Relaxed surfaces of Ta3VO8 (Cm)

Miller indices refer to the conventional cell with roughly a = 12.5 Å, b = 4.0 Å, c = 6.8 Å, beta = 106.6°. A slab's termination, or an adsorbate's site, needn't be the most stable one. Unless it was free, the lattice is the bulk crystal's, which may come from another functional.

A (010) slab (96 O, 36 Ta and 12 V atoms), relaxed in r2SCAN with the first 48 atoms held:
144
Lattice="6.6462 0 0 -0.4887 23.5366 0 0 0 24.9385" pbc="T T F"
Ta 0.013 0.055 11.465
O 2.077 0.58 11.467
O 6.13 2.075 11.465
O 1.197 4.878 11.464
O 5.071 6.128 11.464
V 0.53 6.879 11.468
O 2.341 7.602 11.466
Ta 4.076 8.05 11.465
O 6.209 8.668 11.464
O 4.046 10.042 11.464
Ta 6.169 10.537 11.465
O 1.381 11.036 11.465
Ta 3.092 11.823 11.465
O 5.156 12.348 11.467
O 2.563 13.843 11.465
O 4.276 16.646 11.464
O 1.503 17.896 11.464
V 3.609 18.648 11.468
O 5.42 19.37 11.466
Ta 0.508 19.819 11.465
O 2.641 20.436 11.464
O 0.478 21.81 11.464
Ta 2.602 22.305 11.465
O 4.46 22.805 11.465
O 0.208 0.245 13.471
V 2.313 0.997 13.475
O 4.124 1.719 13.473
Ta 5.859 2.168 13.472
O 1.346 2.785 13.471
O 5.829 4.159 13.471
Ta 1.306 4.654 13.472
O 3.165 5.154 13.472
Ta 4.875 5.941 13.472
O 0.293 6.465 13.474
O 4.346 7.96 13.472
O 6.059 10.763 13.471
O 3.287 12.013 13.471
V 5.392 12.765 13.475
O 0.557 13.487 13.473
Ta 2.292 13.936 13.472
O 4.425 14.553 13.471
O 2.262 15.927 13.471
Ta 4.385 16.422 13.472
O 6.244 16.922 13.472
Ta 1.308 17.709 13.472
O 3.371 18.233 13.474
O 0.778 19.728 13.472
O 2.492 22.532 13.471
O 1.126 11.174 6.93
O 4.204 22.942 6.929
O 2.36 7.763 6.987
O 5.996 8.866 7.036
O 5.439 19.532 6.988
O 2.428 20.634 7.036
O 3.935 10.168 7.252
O 0.367 21.936 7.252
O 1.932 0.585 7.404
O 5.065 6.48 7.44
V 0.497 7.062 7.411
O 5.011 12.354 7.404
O 1.498 18.248 7.44
V 3.576 18.831 7.411
Ta 6.431 0.1 7.468
Ta 4.043 8.161 7.508
Ta 6.02 10.742 7.549
Ta 2.864 11.868 7.468
Ta 0.476 19.929 7.508
Ta 2.453 22.511 7.549
O 5.932 1.901 7.593
O 1.123 5.164 7.557
O 2.365 13.67 7.593
O 4.202 16.932 7.557
Ta 1.268 4.782 9.324
Ta 4.346 16.55 9.324
V 2.213 1.119 9.448
O 1.211 2.884 9.375
O 5.709 4.307 9.441
O 3.131 5.3 9.44
Ta 4.79 6.15 9.432
O 4.101 8.187 9.387
O 6.097 10.791 9.411
V 5.291 12.888 9.448
O 4.29 14.652 9.375
O 2.142 16.075 9.441
O 6.209 17.068 9.44
Ta 1.222 17.918 9.432
O 0.534 19.955 9.387
O 2.529 22.559 9.411
O 0.131 0.385 9.476
Ta 5.739 2.424 9.472
O 0.211 6.617 9.451
O 3.21 12.154 9.476
Ta 2.172 14.193 9.472
O 3.289 18.386 9.451
O 4.018 1.887 9.566
O 0.451 13.655 9.566
O 2.234 7.775 15.372
O 5.313 19.544 15.372
Ta 6.572 0.268 15.505
O 1.994 0.736 15.489
O 5.885 2.306 15.549
O 1.234 4.909 15.525
O 4.994 6.272 15.461
V 0.428 7.008 15.492
Ta 3.956 8.311 15.465
O 3.927 10.194 15.495
O 1.347 11.184 15.497
Ta 3.005 12.037 15.505
O 5.072 12.505 15.489
O 2.317 14.074 15.549
O 4.312 16.678 15.525
O 1.426 18.04 15.461
V 3.506 18.777 15.492
Ta 0.388 20.079 15.465
O 0.36 21.962 15.495
O 4.426 22.952 15.497
O 6.074 8.772 15.563
Ta 6.129 10.67 15.615
O 2.507 20.541 15.563
Ta 2.562 22.439 15.615
O 4.148 7.788 17.344
O 0.581 19.556 17.344
Ta 5.826 2.28 17.429
Ta 1.158 4.859 17.388
O 5.985 11.05 17.383
Ta 2.259 14.048 17.429
Ta 4.237 16.628 17.388
O 2.418 22.818 17.383
O 0.201 0.599 17.497
V 2.28 1.182 17.527
Ta 4.648 5.986 17.468
O 0.149 6.471 17.534
O 3.28 12.367 17.497
V 5.359 12.95 17.527
Ta 1.081 17.754 17.468
O 3.228 18.239 17.534
O 5.72 4.286 17.69
O 2.153 16.054 17.69
O 4.143 1.882 17.948
O 1.134 2.983 17.9
O 0.575 13.65 17.948
O 4.213 14.751 17.9
O 2.91 5.29 18.006
O 5.989 17.058 18.006
